Relaxed structures: Fm-3m NbN(100) on I4/mcm CsN3(112)

6 cells of NbN(100) on 1 of CsN3(112), with [011] along [11-1]; the film is strained by −1.7% and −2.3% in the plane and +1.0% along its normal. The learned potential PET-MAD placed the film on the substrate, for up to three pairs of terminations. DFT then relaxed up to 6 Å on each side of the interface, with the rest of the substrate held and the rest of the film rigid, and the same atoms of each slab alone.

The interface (12 Cs, 72 N and 36 Nb atoms), relaxed in r2SCAN+rVV10:
120
Lattice="6.0835 0 0 0 9.1874 0 0 0 43.2" pbc="T T F"
N 1.762 2.308 6.745
Cs 3.72 4.632 6.809
Cs 3.716 9.162 6.803
N 0.687 5.718 6.9
N 0.681 6.895 6.883
N 0.679 8.072 6.863
N 0.664 2.306 7.145
N 5.645 2.303 7.566
N 4.2 6.898 9.03
N 3.351 1.113 9.838
N 3.346 2.288 9.828
N 3.343 3.464 9.83
N 3.346 6.897 9.839
Cs 0.305 0.021 9.855
Cs 0.301 4.58 9.864
N 2.493 6.895 10.648
N 0.867 2.297 12.121
Cs 3.015 0 12.897
N 6.057 2.297 12.897
Cs 3.015 4.594 12.897
N 6.057 5.707 12.897
N 6.057 6.891 12.897
N 6.057 8.074 12.897
N 5.163 2.297 13.673
N 3.482 6.891 15.132
Cs 5.63 0 15.909
N 2.588 1.113 15.909
N 2.588 2.297 15.909
N 2.588 3.481 15.909
Cs 5.63 4.594 15.909
N 2.588 6.891 15.909
N 1.694 6.891 16.685
N 0.021 2.296 18.156
N 5.223 5.712 18.847
N 5.22 6.889 18.843
N 5.219 8.066 18.843
Cs 2.168 0.026 18.945
N 5.196 2.296 18.909
Cs 2.171 4.566 18.946
N 4.291 2.296 19.664
N 2.865 6.889 20.966
Cs 4.918 4.647 21.835
N 2.043 6.888 21.809
Cs 4.914 9.131 21.829
N 1.693 2.294 22.296
N 1.701 3.471 22.317
N 1.688 1.117 22.36
N 1.198 6.886 22.622
N 5.963 5.348 24.732
N 2.999 5.366 24.677
N 3.007 8.42 24.65
N 5.966 8.439 24.72
N 2.949 2.302 24.871
N 6.023 2.299 24.863
Nb 1.479 0.704 25.029
Nb 1.43 6.896 24.957
Nb 1.466 3.9 25.054
Nb 4.462 6.896 25.074
Nb 4.471 0.776 25.164
Nb 4.46 3.82 25.174
Nb 2.918 5.345 27.02
Nb 6.067 5.386 27.011
Nb 2.886 8.43 26.981
Nb 6.083 8.406 27.016
Nb 3.082 2.303 27.132
Nb 5.886 2.295 27.098
N 1.44 0.853 27.193
N 1.436 3.754 27.211
N 4.479 6.901 27.169
N 4.491 0.649 27.29
N 4.501 3.938 27.308
N 1.466 6.88 27.267
N 2.917 8.426 29.25
N 2.985 5.298 29.323
N 6.031 5.463 29.316
N 6.046 8.409 29.333
N 5.972 2.213 29.357
N 3.01 2.357 29.388
Nb 4.434 0.678 29.543
Nb 1.473 0.806 29.541
Nb 1.369 3.811 29.529
Nb 4.623 3.869 29.544
Nb 4.44 6.936 29.537
Nb 1.527 6.873 29.566
N 1.456 0.778 31.661
N 4.498 0.778 31.661
Nb 2.977 2.309 31.661
Nb 6.019 2.309 31.661
N 1.456 3.84 31.661
N 4.498 3.84 31.661
Nb 2.977 5.371 31.661
Nb 6.019 5.371 31.661
N 1.456 6.903 31.661
N 4.498 6.903 31.661
Nb 2.977 8.434 31.661
Nb 6.019 8.434 31.661
N 2.979 2.31 33.835
N 6.021 2.31 33.835
N 2.979 5.372 33.835
N 6.021 5.372 33.835
N 2.979 8.434 33.835
N 6.021 8.434 33.835
Nb 1.457 0.778 34.045
Nb 4.499 0.778 34.045
Nb 1.457 3.841 34.045
Nb 4.499 3.841 34.045
Nb 1.457 6.903 34.045
Nb 4.499 6.903 34.045
Nb 2.984 2.304 35.977
Nb 6.026 2.304 35.977
Nb 2.984 5.367 35.977
Nb 6.026 5.367 35.977
Nb 2.984 8.429 35.977
Nb 6.026 8.429 35.977
N 1.464 0.774 36.272
N 4.506 0.774 36.272
N 1.464 3.837 36.272
N 4.506 3.837 36.272
N 1.464 6.899 36.272
N 4.506 6.899 36.272

The strained slab of Fm-3m NbN(100) alone (36 N and 36 Nb atoms), relaxed in r2SCAN+rVV10:
72
Lattice="6.0835 0 0 0 9.1874 0 0 0 25.6" pbc="T T F"
N 3.078 5.283 6.947
N 3.064 2.204 7.031
N 0.034 5.254 6.956
N 0.028 8.332 7.013
N 3.098 8.319 7.022
N 0.059 2.212 7.075
Nb 1.57 3.779 7.348
Nb 4.607 6.771 7.336
Nb 1.582 0.639 7.374
Nb 4.611 0.689 7.378
Nb 4.579 3.752 7.36
Nb 1.546 6.788 7.35
Nb 5.992 2.186 9.325
Nb 3.092 5.227 9.287
Nb 0.066 5.307 9.291
Nb 0.134 8.312 9.34
Nb 2.969 8.354 9.308
Nb 3.182 2.211 9.352
N 4.583 6.836 9.448
N 4.596 0.554 9.514
N 1.547 0.789 9.505
N 1.543 3.684 9.463
N 4.634 3.806 9.531
N 1.6 6.741 9.529
N 3.141 2.235 11.621
N 6.049 2.157 11.585
N 3.102 5.186 11.581
N 0.069 5.349 11.584
N 0.096 8.296 11.617
N 3.016 8.376 11.57
Nb 4.585 0.571 11.809
Nb 1.543 0.772 11.804
Nb 1.5 3.681 11.787
Nb 4.712 3.78 11.825
Nb 1.675 6.765 11.828
Nb 4.545 6.841 11.789
N 1.572 0.672 13.923
N 4.614 0.672 13.923
Nb 0.051 2.204 13.923
Nb 3.093 2.204 13.923
N 1.572 3.735 13.923
N 4.614 3.735 13.923
Nb 0.051 5.266 13.923
Nb 3.093 5.266 13.923
N 1.572 6.798 13.923
N 4.614 6.798 13.923
Nb 0.051 8.329 13.923
Nb 3.093 8.329 13.923
N 0.053 2.204 16.097
N 3.095 2.204 16.097
N 0.053 5.267 16.097
N 3.095 5.267 16.097
N 0.053 8.329 16.097
N 3.095 8.329 16.097
Nb 1.573 0.673 16.307
Nb 4.615 0.673 16.307
Nb 1.573 3.736 16.307
Nb 4.615 3.736 16.307
Nb 1.573 6.798 16.307
Nb 4.615 6.798 16.307
Nb 0.059 2.199 18.239
Nb 3.1 2.199 18.239
Nb 0.059 5.262 18.239
Nb 3.1 5.262 18.239
Nb 0.059 8.324 18.239
Nb 3.1 8.324 18.239
N 1.58 0.669 18.534
N 4.622 0.669 18.534
N 1.58 3.732 18.534
N 4.622 3.732 18.534
N 1.58 6.794 18.534
N 4.622 6.794 18.534
